Relaxed surfaces of NiZnCu4 (C2)

Miller indices refer to the conventional cell with roughly a = 4.4 Å, b = 7.6 Å, c = 8.4 Å, beta = 100.0°. A slab's termination, or an adsorbate's site, needn't be the most stable one. Unless it was free, the lattice is the bulk crystal's, which may come from another functional.

A (001) slab (8 Cu, 2 Ni and 2 Zn atoms), relaxed in RPBE:
12
Lattice="4.4883 0 0 2.2441 3.8935 0 0 0 20.5606" pbc="T T F"
Zn 3.702 2.596 6.945
Cu 1.458 1.298 7.103
Ni 5.947 3.893 7.193
Cu 4.448 1.301 9.222
Cu 2.206 2.595 9.223
Cu 4.446 3.893 9.222
Cu 2.947 1.301 11.339
Cu 5.189 2.595 11.338
Cu 2.949 3.893 11.338
Ni 5.936 3.893 13.367
Cu 1.448 1.298 13.458
Zn 3.692 2.596 13.616

A (001) slab with H added as an adsorbate (24 Cu, 1 H, 6 Ni and 6 Zn atoms), relaxed in RPBE with the first 18 atoms held:
37
Lattice="6.7324 3.8935 0 -6.7324 3.8935 0 0 0 20.5606" pbc="T T F"
Zn -0.786 2.596 5.695
Zn 3.702 2.596 5.695
Zn 1.458 6.489 5.695
Cu 1.458 1.298 5.853
Ni -3.03 3.893 5.943
Ni 1.459 3.893 5.943
Ni 5.947 3.893 5.943
Cu -0.786 5.191 5.853
Cu 3.703 5.191 5.853
Cu -0.041 1.301 7.972
Cu -2.283 2.595 7.973
Cu 2.206 2.595 7.973
Cu -4.531 3.893 7.972
Cu -0.043 3.893 7.972
Cu 4.446 3.893 7.972
Cu -2.285 5.194 7.972
Cu 2.203 5.194 7.972
Cu -0.039 6.488 7.973
Cu -1.534 1.297 10.073
Cu -3.784 2.596 10.074
Cu 0.704 2.587 10.082
Cu -6.021 3.891 10.065
Cu -1.526 3.884 10.068
Cu 2.962 3.888 10.065
Cu -3.796 5.196 10.093
Cu 0.705 5.2 10.068
Cu -1.535 6.495 10.096
Ni -3.009 3.881 12.09
Ni 1.477 3.909 12.079
Ni 5.979 3.904 12.15
Cu 1.466 1.278 12.247
Cu -0.778 5.174 12.18
Cu 3.698 5.184 12.177
Zn -0.787 2.601 12.342
Zn 3.708 2.587 12.327
Zn 1.47 6.469 12.327
H 0.053 0.902 13.23

A (001) slab with H added as an adsorbate (24 Cu, 1 H, 6 Ni and 6 Zn atoms), relaxed in RPBE with the first 18 atoms held:
37
Lattice="6.7324 3.8935 0 -6.7324 3.8935 0 0 0 20.5606" pbc="T T F"
Zn -0.786 2.596 5.695
Zn 3.702 2.596 5.695
Zn 1.458 6.489 5.695
Cu 1.458 1.298 5.853
Ni -3.03 3.893 5.943
Ni 1.459 3.893 5.943
Ni 5.947 3.893 5.943
Cu -0.786 5.191 5.853
Cu 3.703 5.191 5.853
Cu -0.041 1.301 7.972
Cu -2.283 2.595 7.973
Cu 2.206 2.595 7.973
Cu -4.531 3.893 7.972
Cu -0.043 3.893 7.972
Cu 4.446 3.893 7.972
Cu -2.285 5.194 7.972
Cu 2.203 5.194 7.972
Cu -0.039 6.488 7.973
Cu -1.541 1.311 10.067
Cu -3.784 2.602 10.079
Cu 0.708 2.586 10.097
Cu -6.017 3.9 10.084
Cu -1.544 3.893 10.093
Cu 2.952 3.887 10.081
Cu -3.783 5.198 10.055
Cu 0.703 5.202 10.058
Cu -1.549 6.486 10.075
Ni -3.065 3.93 12.149
Ni 1.441 3.94 12.087
Ni 5.924 3.92 12.086
Cu 1.457 1.308 12.245
Cu -0.781 5.216 12.177
Cu 3.697 5.207 12.184
Zn -0.791 2.616 12.337
Zn 3.71 2.63 12.338
Zn 1.443 6.499 12.324
H -3.846 4.84 13.224
